Relaxed structures: Fm-3m Cs2GeF6(110) on P3121 Te(10-10)

1 cell of Cs2GeF6(110) on 2 of Te(10-10), with [1-10] along [0001]; the film is strained by +1.1% and −4.8% in the plane and +1.7% along its normal. The learned potential PET-MAD placed the film on the substrate, for up to three pairs of terminations. DFT then relaxed up to 6 Å on each side of the interface, with the rest of the substrate held and the rest of the film rigid, and the same atoms of each slab alone.

The interface (12 Cs, 36 F, 6 Ge and 36 Te atoms), relaxed in r2SCAN+rVV10:
90
Lattice="0 5.9503 0 -8.9331 0 0 0 0 56" pbc="T T F"
Te -6.184 5.838 7
Te -1.718 5.838 7
Te -7.864 1.902 7.913
Te -3.398 1.902 7.913
Te -6.116 3.876 9.024
Te -1.65 3.876 9.024
Te -8.361 5.936 10.92
Te -3.894 5.936 10.92
Te -5.651 1.983 11.934
Te -1.185 1.983 11.934
Te -8.341 3.967 12.96
Te -3.874 3.967 12.96
Te -6.107 0 14.776
Te -1.641 0 14.776
Te -7.885 1.983 15.802
Te -3.418 1.983 15.802
Te -6.107 3.967 16.828
Te -1.641 3.967 16.828
Te -8.341 0 18.644
Te -3.874 0 18.644
Te -5.651 1.983 19.67
Te -1.185 1.983 19.67
Te -8.341 3.967 20.696
Te -3.874 3.967 20.696
Te -6.107 0 22.512
Te -1.641 0 22.512
Te -7.885 1.983 23.538
Te -3.418 1.983 23.538
Te -6.129 3.979 24.556
Te -1.664 3.973 24.563
Te -8.387 0.049 26.402
Te -3.936 0.061 26.434
Te -1.222 2.013 27.481
Te -5.708 2.058 27.508
Te -8.456 4.042 28.41
Te -3.978 4.055 28.425
F -2.194 2.696 30.717
F -2.188 5.297 30.712
Cs -8.863 1.014 31.829
Cs -4.465 1.016 31.834
Ge -2.186 3.998 31.95
F -3.998 3.997 31.986
F -0.376 3.992 31.983
F -2.187 2.72 33.238
F -2.184 5.28 33.233
F -6.666 2.291 33.754
F -6.653 5.701 33.753
F -8.464 1.009 35.03
Ge -6.659 1.021 35.04
F -4.853 1.033 35.028
Cs -4.35 3.999 35.072
Cs -0.031 3.993 35.074
F -6.674 2.285 36.329
F -6.641 5.706 36.328
F -2.178 2.733 36.924
F -2.208 5.26 36.925
Cs -8.829 1.013 38.217
Cs -4.483 1.028 38.218
F -3.998 4.017 38.217
Ge -2.191 3.996 38.216
F -0.383 3.976 38.212
F -2.175 2.731 39.506
F -2.208 5.26 39.507
F -6.675 2.285 40.103
F -6.644 5.708 40.102
F -8.464 1.042 41.395
Ge -6.658 1.021 41.394
F -4.85 1.001 41.39
Cs -4.362 3.988 41.395
Cs -0.017 4.003 41.396
F -6.674 2.285 42.685
F -6.641 5.706 42.684
F -2.178 2.733 43.28
F -2.208 5.26 43.281
Cs -8.806 1.025 44.567
Cs -4.507 1.017 44.565
F -3.999 3.984 44.583
Ge -2.192 3.997 44.568
F -0.385 4.008 44.578
F -2.183 2.73 45.856
F -2.194 5.26 45.859
F -6.651 2.292 46.447
F -6.653 5.704 46.446
F -8.464 1.022 47.708
F -4.838 1.022 47.708
Ge -6.652 1.023 47.758
Cs -8.879 3.998 47.759
Cs -4.426 3.998 47.756
F -6.652 2.332 48.971
F -6.651 5.662 48.968

The strained slab of Fm-3m Cs2GeF6(110) alone (12 Cs, 36 F and 6 Ge atoms), relaxed in r2SCAN+rVV10:
54
Lattice="0 5.9503 0 -8.9331 0 0 0 0 32" pbc="T T F"
F -2.205 2.688 6.835
F -2.202 5.308 6.833
Cs -8.911 1.023 8.047
Cs -4.426 1.027 8.046
Ge -2.202 4 8.046
F -4.016 4 8.099
F -0.39 3.998 8.097
F -2.2 2.732 9.358
F -2.202 5.268 9.357
F -6.669 2.286 9.946
F -6.654 5.707 9.947
F -8.466 1.011 11.227
Ge -6.659 1.023 11.237
F -4.853 1.035 11.222
Cs -4.344 4.001 11.244
Cs -0.043 3.996 11.239
F -6.674 2.287 12.524
F -6.641 5.708 12.523
F -2.177 2.735 13.119
F -2.208 5.262 13.12
Cs -8.829 1.015 14.412
Cs -4.483 1.03 14.413
F -3.997 4.019 14.412
Ge -2.191 3.998 14.411
F -0.383 3.978 14.408
F -2.175 2.733 15.701
F -2.207 5.262 15.702
F -6.675 2.287 16.299
F -6.644 5.71 16.297
F -8.464 1.044 17.59
Ge -6.657 1.023 17.589
F -4.849 1.003 17.586
Cs -4.362 3.99 17.59
Cs -0.016 4.005 17.591
F -6.674 2.287 18.88
F -6.641 5.708 18.879
F -2.177 2.735 19.476
F -2.208 5.262 19.477
Cs -8.805 1.027 20.763
Cs -4.507 1.019 20.761
F -3.999 3.986 20.779
Ge -2.192 3.999 20.764
F -0.384 4.01 20.773
F -2.183 2.732 22.051
F -2.194 5.262 22.055
F -6.65 2.294 22.642
F -6.653 5.706 22.642
F -8.464 1.024 23.903
F -4.837 1.024 23.903
Ge -6.651 1.025 23.954
Cs -8.878 4 23.955
Cs -4.426 4 23.952
F -6.651 2.334 25.167
F -6.651 5.663 25.164
